Relaxed surfaces of BaNd2Sc2O7 (P42/mnm)

Miller indices refer to the conventional cell with roughly a = 5.9 Å, c = 20.5 Å. A slab's termination, or an adsorbate's site, needn't be the most stable one. Unless it was free, the lattice is the bulk crystal's, which may come from another functional.

A (001) slab (4 Ba, 8 Nd, 28 O and 8 Sc atoms), relaxed in r2SCAN+rVV10 with the first 24 atoms held:
48
Lattice="5.7834 0 0 0 5.7834 0 0 0 34.1857" pbc="T T F"
O 1.802 1.802 12.143
O 3.981 3.981 12.143
O 4.694 1.09 13.804
O 1.09 4.694 13.804
Nd 1.309 1.309 14.314
Nd 4.475 4.475 14.314
O 2.892 2.892 15.437
O 2.892 0 15.757
O 0 2.892 15.757
Sc 4.297 1.486 15.991
Sc 1.486 4.297 15.991
O 0 0 16.139
Ba 1.39 1.39 18.046
O 4.138 1.645 18.046
O 1.645 4.138 18.046
Ba 4.394 4.394 18.046
O 0 0 19.954
Sc 4.297 1.486 20.102
Sc 1.486 4.297 20.102
O 2.892 0 20.336
O 0 2.892 20.336
O 2.892 2.892 20.656
Nd 1.309 1.309 21.779
Nd 4.475 4.475 21.779
O 1.232 1.232 7.908
O 4.551 4.551 7.908
Ba 4.359 1.424 7.957
Ba 1.424 4.359 7.957
O 2.892 2.892 9.784
Sc 1.416 1.416 9.917
Sc 4.368 4.368 9.917
O 2.892 0 10.173
O 0 2.892 10.173
O 0 0 10.467
Nd 4.2 1.583 11.635
Nd 1.583 4.2 11.635
O 4.694 1.089 22.296
O 1.089 4.694 22.296
O 1.772 1.772 23.965
O 4.012 4.012 23.965
Nd 4.241 1.542 24.52
Nd 1.542 4.241 24.52
O 0 0 25.618
O 2.892 0 25.826
O 0 2.892 25.826
Sc 1.453 1.453 25.969
Sc 4.33 4.33 25.969
O 2.892 2.892 26.191

A (111) slab (12 Ba, 24 Nd, 84 O and 24 Sc atoms), relaxed in r2SCAN+rVV10:
144
Lattice="8.1789 0 0 4.0895 20.701 0 0 0 27.8266" pbc="T T F"
Ba 2.077 9.095 8.193
Ba 4.122 19.445 8.192
O 6.206 1.335 8.348
O 2.066 1.369 8.396
O 4.109 11.718 8.397
O 8.25 11.685 8.35
Nd 4.139 2.345 8.717
Nd 6.183 12.695 8.715
Nd 8.223 2.427 9.042
Nd 10.266 12.778 9.04
O 2.11 6.728 9.194
O 4.155 17.08 9.196
O 8.414 4.582 9.461
O 10.464 14.933 9.456
Sc 4.166 6.636 9.58
Sc 8.172 6.627 9.575
O 6.129 14.735 9.65
Sc 6.212 16.987 9.578
Sc 10.217 16.976 9.573
O 4.084 4.387 9.651
O 6.168 6.436 9.685
O 4.15 8.711 9.669
O 8.212 16.784 9.679
O 6.196 19.061 9.668
O 8.229 8.722 9.755
O 10.274 19.072 9.754
Sc 2.142 0.318 10.252
O 8.23 0.317 10.264
Sc 6.126 0.354 10.254
Sc 4.187 10.67 10.253
Sc 8.169 10.706 10.254
O 10.275 10.668 10.267
O 4.132 0.888 10.436
O 6.176 11.241 10.437
O 6.636 2.453 10.848
O 8.682 12.807 10.849
O 1.702 2.457 11.024
O 3.748 12.809 11.027
Nd 2.08 4.698 11.057
Nd 4.125 15.048 11.054
Nd 6.138 4.622 11.31
Nd 8.182 14.974 11.31
O 8.349 6.27 11.508
O 3.948 6.362 11.503
O 10.387 16.617 11.507
O 5.998 16.712 11.503
Ba 2.064 8.34 11.882
Ba 6.164 8.294 11.893
Ba 8.21 18.644 11.892
Ba 4.11 18.69 11.88
O 6.104 0.142 12.32
O 4.167 10.334 12.273
O 8.145 10.495 12.321
O 6.21 20.683 12.272
Nd 8.21 1.662 12.524
Nd 10.254 12.013 12.523
Nd 4.093 1.586 12.828
Nd 6.137 11.937 12.828
O 4.518 3.833 12.972
O 6.569 14.182 12.98
O 7.812 3.781 13.286
O 9.855 14.132 13.288
O 2.051 5.396 13.447
O 6.14 6.012 13.432
O 4.095 15.746 13.444
O 8.184 16.366 13.436
Sc 4.05 5.939 13.524
Sc 8.225 5.947 13.545
Sc 6.094 16.29 13.525
Sc 10.27 16.297 13.545
O 8.434 7.945 13.869
O 10.484 18.296 13.868
O 3.834 7.908 13.958
O 5.873 18.259 13.959
Sc 4.043 9.907 14.282
Sc 8.218 9.914 14.303
Sc 6.088 20.258 14.282
Sc 10.264 20.264 14.302
O 8.173 0.108 14.383
O 6.128 9.841 14.394
O 10.218 10.458 14.379
O 8.173 20.189 14.391
O 2.413 1.722 14.538
O 4.456 12.073 14.541
O 5.699 1.672 14.847
O 7.75 12.021 14.855
Nd 6.131 3.917 14.999
Nd 8.176 14.268 14.998
Nd 2.014 3.841 15.304
Nd 4.059 14.192 15.303
O 4.123 5.359 15.505
O 6.165 15.712 15.507
O 8.101 5.52 15.554
O 10.148 15.871 15.554
Ba 2.026 7.514 15.945
Ba 6.104 7.559 15.933
Ba 4.069 17.865 15.947
Ba 8.147 17.91 15.935
O 8.32 9.491 16.323
O 3.919 9.583 16.318
O 10.36 19.843 16.323
O 5.97 19.938 16.319
Nd 4.086 0.88 16.516
Nd 6.13 11.232 16.517
Nd 8.144 0.806 16.772
O 8.52 3.045 16.8
Nd 10.188 11.156 16.769
O 10.566 13.397 16.802
O 3.587 3.047 16.978
O 5.633 13.401 16.979
O 6.092 4.613 17.39
O 8.137 14.966 17.391
Sc 4.099 5.148 17.572
O 1.994 5.186 17.56
Sc 8.081 5.184 17.574
O 4.038 15.537 17.563
Sc 6.142 15.5 17.573
Sc 10.126 15.535 17.574
O 4.039 7.132 18.072
O 6.101 9.417 18.141
O 6.083 17.483 18.073
O 8.146 19.771 18.148
O 6.14 1.119 18.177
O 8.118 7.143 18.158
Sc 8.103 9.217 18.246
O 8.184 11.467 18.176
O 10.162 17.494 18.159
Sc 10.146 19.568 18.248
Sc 4.096 9.227 18.252
Sc 6.141 19.578 18.254
O 1.804 0.92 18.371
O 3.854 11.271 18.366
O 1.98 9.125 18.632
O 4.024 19.474 18.63
Nd 2.002 3.076 18.786
Nd 4.045 13.426 18.785
Nd 6.085 3.158 19.111
Nd 8.129 13.509 19.109
O 8.16 4.136 19.43
O 10.203 14.485 19.431
O 4.018 4.169 19.476
O 6.062 14.518 19.478
Ba 2.013 6.758 19.634
Ba 4.057 17.11 19.635

A (110) slab (12 Ba, 24 Nd, 84 O and 24 Sc atoms), relaxed in r2SCAN+rVV10 with the first 48 atoms held:
144
Lattice="8.1789 0 0 0 20.293 0 0 0 26.5275" pbc="T T F"
O 4.089 5.904 11.989
O 4.089 14.389 11.989
O 0 10.146 12.211
Nd 0 3.733 12.299
Nd 0 16.56 12.299
Ba 0 0 12.414
Sc 0 8.091 12.436
Sc 0 12.202 12.436
O 2.045 2.29 12.493
O 6.134 2.29 12.493
O 2.045 7.857 12.493
O 6.134 7.857 12.493
O 2.045 12.436 12.493
O 6.134 12.436 12.493
O 2.045 18.003 12.493
O 6.134 18.003 12.493
Ba 4.089 0 12.573
Sc 4.089 8.091 12.551
Sc 4.089 12.202 12.551
Nd 4.089 3.733 12.687
Nd 4.089 16.56 12.687
O 4.089 10.146 12.775
O 0 5.904 12.997
O 0 14.389 12.997
O 1.763 0 14.538
O 6.416 0 14.538
O 4.089 1.907 14.538
Sc 1.987 2.056 14.538
Sc 6.192 2.056 14.538
O 0 2.609 14.538
O 2.549 4.243 14.538
O 5.63 4.243 14.538
Nd 1.851 6.414 14.538
Nd 6.328 6.414 14.538
O 4.089 7.537 14.538
O 0 8.239 14.538
Ba 1.965 10.146 14.538
Ba 6.214 10.146 14.538
O 0 12.054 14.538
O 4.089 12.756 14.538
Nd 1.851 13.879 14.538
Nd 6.328 13.879 14.538
O 2.549 16.05 14.538
O 5.63 16.05 14.538
O 0 17.684 14.538
Sc 1.987 18.237 14.538
Sc 6.192 18.237 14.538
O 4.089 18.386 14.538
O 2.141 2.365 8.301
O 6.038 2.365 8.301
O 0 5.927 8.307
O 4.089 10.146 8.292
O 0 14.366 8.307
O 2.141 17.928 8.301
O 6.038 17.928 8.301
Sc 4.089 8.195 8.421
Sc 4.089 12.098 8.421
Ba 4.089 0 8.473
Nd 4.089 3.681 8.462
Sc 0 8.051 8.469
Sc 0 12.242 8.469
Nd 4.089 16.612 8.462
Ba 0 0 8.573
O 2.07 7.929 8.563
O 6.109 7.929 8.563
O 0 10.146 8.638
O 2.07 12.364 8.563
O 6.109 12.364 8.563
Nd 0 3.843 8.667
Nd 0 16.45 8.667
O 4.089 5.812 8.908
O 4.089 14.481 8.908
O 2.319 0 10.292
O 5.86 0 10.292
Ba 2.053 10.146 10.301
Ba 6.126 10.146 10.301
O 0 1.817 10.386
Sc 2.064 2.083 10.431
Sc 6.115 2.083 10.431
O 4.089 2.541 10.448
Nd 2.203 6.463 10.383
Nd 5.976 6.463 10.383
Nd 2.203 13.83 10.383
Nd 5.976 13.83 10.383
O 4.089 17.752 10.448
Sc 2.064 18.21 10.431
Sc 6.115 18.21 10.431
O 0 18.476 10.386
O 1.541 4.174 10.452
O 6.638 4.174 10.452
O 0 7.649 10.464
O 4.089 8.172 10.452
O 4.089 12.121 10.452
O 0 12.644 10.464
O 1.541 16.119 10.452
O 6.638 16.119 10.452
O 0 5.999 16.171
O 0 14.294 16.171
Nd 4.089 3.703 16.54
Sc 4.089 8.043 16.507
O 4.089 10.146 16.538
Sc 4.089 12.25 16.507
Nd 4.089 16.59 16.54
Ba 4.089 0 16.611
O 2.023 2.153 16.569
O 6.156 2.153 16.569
O 2.046 7.972 16.585
O 6.133 7.972 16.585
Sc 0 8.11 16.633
Sc 0 12.183 16.633
O 2.046 12.321 16.585
O 6.133 12.321 16.585
O 2.023 18.14 16.569
O 6.156 18.14 16.569
Ba 0 0 16.75
Nd 0 3.693 16.763
Nd 0 16.6 16.763
O 4.089 6.012 17.011
O 0 10.146 16.986
O 4.089 14.281 17.011
O 1.92 4.306 18.14
O 6.259 4.306 18.14
O 1.92 15.987 18.14
O 6.259 15.987 18.14
Nd 2.136 6.419 18.407
Nd 6.043 6.419 18.407
Nd 2.136 13.874 18.407
Nd 6.043 13.874 18.407
O 2.126 0 18.539
O 6.053 0 18.539
O 4.089 2.356 18.52
Ba 2.216 10.146 18.471
Ba 5.963 10.146 18.471
O 4.089 17.937 18.52
Sc 2.069 2.002 18.568
Sc 6.11 2.002 18.568
O 0 2.181 18.586
O 0 18.112 18.586
Sc 2.069 18.291 18.568
Sc 6.11 18.291 18.568
O 0 7.53 18.661
O 0 12.763 18.661
O 4.089 8.064 18.778
O 4.089 12.229 18.778

A (112) slab (12 Ba, 24 Nd, 84 O and 24 Sc atoms), relaxed in r2SCAN+rVV10:
144
Lattice="8.1789 0 0 0 21.8792 0 0 0 27.179" pbc="T T F"
O 6.174 20.371 8.12
Ba 5.992 9.369 8.189
O 4.107 13.98 8.27
Nd 4.067 16.111 8.524
Sc 6.146 0.343 8.619
O 4.035 0.444 8.62
O 6.014 6.753 8.676
O 0.053 0.477 8.802
O 4.223 11.183 8.754
O 6.14 17.086 8.843
O 2.019 17.225 8.836
Sc 2.052 0.7 8.852
O 8.133 4.699 8.852
Nd 0.021 15.908 8.893
O 2.076 6.542 9.021
Sc 0 6.715 9.043
O 8.121 12.024 8.961
Sc 4.054 6.762 9.241
Nd 2.346 12.692 9.322
O 8.009 8.779 9.539
Nd 5.871 12.794 9.461
Ba 4.223 19.684 9.521
Ba 8.039 19.647 9.627
O 6.044 2.151 9.975
O 2.169 2.171 10.099
O 4.198 8.5 10.132
O 1.543 14.729 10.18
Nd 6.385 4.337 10.267
Nd 1.749 4.409 10.286
O 6.681 14.785 10.299
O 2.125 21.302 10.365
Sc 0.026 10.612 10.492
O 4.133 5.343 10.583
O 6.074 21.51 10.558
Sc 4.061 10.474 10.671
O 6.14 10.74 10.743
O 2.046 10.807 10.772
O 4.084 16.324 10.777
O 0.013 17.007 10.9
O 8.135 6.233 11.001
Sc 2.107 16.922 10.982
Sc 6.078 16.87 10.96
Nd 4.193 1.218 11.076
O 4.077 12.733 11.085
Nd 8.07 1.188 11.2
O 8.13 3.446 11.619
O 5.839 18.766 11.587
Ba 1.926 7.933 11.694
Ba 6.263 7.914 11.791
O 2.348 18.721 11.762
O 8.163 12.36 11.99
Nd 0.027 14.585 12.162
O 8.173 20.562 12.311
Sc 2.079 20.683 12.319
Sc 6.086 20.666 12.373
O 4.131 3.039 12.455
O 0.035 9.645 12.451
Nd 4.076 14.489 12.532
O 2.039 5.033 12.645
O 4.082 21.192 12.603
O 6.128 5.086 12.735
Sc 4.084 5.218 12.717
O 4.071 10.251 12.71
O 2.047 15.933 12.783
O 6.138 15.997 12.801
Sc 8.176 5.24 12.879
O 1.568 0.848 13.118
O 6.579 0.859 13.173
Nd 1.861 11.342 13.193
Nd 6.311 11.313 13.154
O 4.045 7.203 13.276
Ba 0.004 18.077 13.501
Ba 4.085 18.038 13.678
O 0.044 7.033 13.903
Nd 2.228 2.894 13.986
Nd 5.958 2.922 14.025
O 5.689 13.376 14.006
O 2.521 13.388 14.061
Sc 4.093 8.996 14.3
O 6.14 9.15 14.444
O 6.13 20.117 14.378
O 2.043 20.182 14.396
O 0.019 3.984 14.469
Sc 0.006 9.018 14.462
O 2.05 9.203 14.534
O 0.007 14.922 14.576
Nd 0.014 21.625 14.647
O 4.055 4.591 14.728
O 8.137 11.196 14.724
Sc 6.183 15.449 14.806
Sc 2.01 15.432 14.86
O 4.095 15.553 14.868
Nd 4.062 21.53 15.017
O 4.105 1.875 15.189
Ba 6.005 6.322 15.388
O 1.741 17.394 15.417
Ba 2.164 6.303 15.485
O 4.138 10.789 15.56
O 6.429 17.348 15.592
Nd 4.198 13.048 15.979
O 0.012 1.502 16.094
Nd 8.075 13.018 16.103
O 4.133 8.003 16.178
Sc 1.983 19.192 16.197
Sc 6.19 19.245 16.219
O 4.077 19.108 16.279
O 2.044 3.428 16.407
O 6.128 3.496 16.436
O 0.006 19.791 16.402
Sc 0.028 3.762 16.508
O 8.135 8.892 16.596
O 6.194 14.605 16.62
Sc 4.063 3.624 16.687
O 1.964 14.813 16.814
Nd 2.34 9.827 16.893
Nd 5.883 9.899 16.912
O 5.587 21.33 16.88
O 8.07 5.736 17.047
O 2.546 21.386 16.999
O 1.92 12.065 17.08
O 6.224 12.085 17.204
O 4.26 5.457 17.64
Ba 4.229 16.468 17.552
Nd 6.397 1.442 17.718
Ba 8.046 16.43 17.658
Nd 1.743 1.543 17.857
Sc 0.036 7.473 17.938
Sc 4.09 7.52 18.136
O 4.148 2.211 18.218
O 2.013 7.694 18.158
O 4.135 9.537 18.327
Sc 2.037 13.536 18.327
O 2.07 18.89 18.343
O 6.128 19.029 18.336
Nd 4.069 20.206 18.286
O 8.045 3.052 18.425
O 4.036 13.759 18.377
O 6.255 7.482 18.503
O 0.055 13.791 18.559
Sc 6.123 13.893 18.56
Nd 0.022 20.004 18.655
O 8.162 0.256 18.909
Ba 6.276 4.867 18.99
O 6.094 15.744 19.059

A (001) slab (4 Ba, 8 Nd, 28 O and 8 Sc atoms), relaxed in r2SCAN+rVV10:
48
Lattice="5.7834 0 0 0 5.7834 0 0 0 34.4317" pbc="T T F"
O 4.744 1.04 7.963
O 1.04 4.744 7.963
Nd 1.214 1.214 8.426
Nd 4.569 4.569 8.426
O 2.892 2.892 9.445
O 2.892 0 9.881
O 0 2.892 9.881
Sc 4.262 1.521 10.057
Sc 1.521 4.262 10.057
O 0 0 10.232
O 4.125 1.658 12.14
O 1.658 4.125 12.14
Ba 1.382 1.382 12.154
Ba 4.402 4.402 12.154
O 0 0 14.045
Sc 4.293 1.49 14.192
Sc 1.49 4.293 14.192
O 2.892 0 14.431
O 0 2.892 14.431
O 2.892 2.892 14.757
Nd 1.307 1.307 15.877
Nd 4.477 4.477 15.877
O 4.695 1.089 16.385
O 1.089 4.695 16.385
O 1.803 1.803 18.046
O 3.981 3.981 18.046
Nd 4.199 1.585 18.555
Nd 1.585 4.199 18.555
O 0 0 19.674
O 2.892 0 20.001
O 0 2.892 20.001
Sc 1.401 1.401 20.24
Sc 4.382 4.382 20.24
O 2.892 2.892 20.386
O 1.234 1.234 22.291
Ba 4.273 1.51 22.278
Ba 1.51 4.273 22.278
O 4.55 4.55 22.291
O 2.892 2.892 24.2
Sc 1.37 1.37 24.374
Sc 4.413 4.413 24.374
O 2.892 0 24.551
O 0 2.892 24.551
O 0 0 24.987
Nd 4.106 1.677 26.006
Nd 1.677 4.106 26.006
O 1.852 1.852 26.468
O 3.932 3.932 26.468

A (001) slab (8 Ba, 16 Nd, 56 O and 16 Sc atoms), relaxed in r2SCAN+rVV10 with the first 53 atoms held:
96
Lattice="5.7834 0 0 0 5.7834 0 0 0 54.4787" pbc="T T F"
O 0 0 16.139
Ba 1.39 1.39 18.046
O 4.138 1.645 18.046
O 1.645 4.138 18.046
Ba 4.394 4.394 18.046
O 0 0 19.954
Sc 4.297 1.486 20.102
Sc 1.486 4.297 20.102
O 2.892 0 20.336
O 0 2.892 20.336
O 2.892 2.892 20.656
Nd 1.309 1.309 21.779
Nd 4.475 4.475 21.779
O 4.694 1.09 22.289
O 1.09 4.694 22.289
O 1.802 1.802 23.95
O 3.981 3.981 23.95
Nd 4.2 1.583 24.46
Nd 1.583 4.2 24.46
O 0 0 25.584
O 2.892 0 25.903
O 0 2.892 25.903
Sc 1.405 1.405 26.137
Sc 4.378 4.378 26.137
O 2.892 2.892 26.286
O 1.247 1.247 28.193
Ba 4.281 1.502 28.193
Ba 1.502 4.281 28.193
O 4.537 4.537 28.193
O 2.892 2.892 30.1
Sc 1.405 1.405 30.249
Sc 4.378 4.378 30.249
O 2.892 0 30.483
O 0 2.892 30.483
O 0 0 30.802
Nd 4.2 1.583 31.926
Nd 1.583 4.2 31.926
O 1.802 1.802 32.436
O 3.981 3.981 32.436
O 4.694 1.09 34.097
O 1.09 4.694 34.097
Nd 1.309 1.309 34.607
Nd 4.475 4.475 34.607
O 2.892 2.892 35.73
O 2.892 0 36.05
O 0 2.892 36.05
Sc 4.297 1.486 36.284
Sc 1.486 4.297 36.284
O 0 0 36.432
Ba 1.39 1.39 38.339
O 4.138 1.645 38.339
O 1.645 4.138 38.339
Ba 4.394 4.394 38.339
O 1.233 1.233 7.907
O 4.55 4.55 7.907
Ba 4.359 1.425 7.957
Ba 1.425 4.359 7.957
O 2.892 2.892 9.782
Sc 1.416 1.416 9.917
Sc 4.367 4.367 9.917
O 2.892 0 10.175
O 0 2.892 10.175
O 0 0 10.467
Nd 4.2 1.583 11.637
Nd 1.583 4.2 11.637
O 1.81 1.81 12.148
O 3.974 3.974 12.148
O 4.695 1.088 13.802
O 1.088 4.695 13.802
Nd 1.311 1.311 14.314
Nd 4.473 4.473 14.314
O 2.892 2.892 15.439
O 2.892 0 15.756
O 0 2.892 15.756
Sc 4.298 1.486 15.991
Sc 1.486 4.298 15.991
O 0 0 40.252
Sc 4.294 1.489 40.399
Sc 1.489 4.294 40.399
O 2.892 0 40.624
O 0 2.892 40.624
O 2.892 2.892 40.952
Nd 1.302 1.302 42.063
Nd 4.482 4.482 42.063
O 4.695 1.089 42.584
O 1.089 4.695 42.584
O 1.77 1.77 44.25
O 4.014 4.014 44.25
Nd 4.24 1.543 44.807
Nd 1.543 4.24 44.807
O 0 0 45.901
O 2.892 0 46.113
O 0 2.892 46.113
Sc 1.453 1.453 46.254
Sc 4.33 4.33 46.254
O 2.892 2.892 46.475
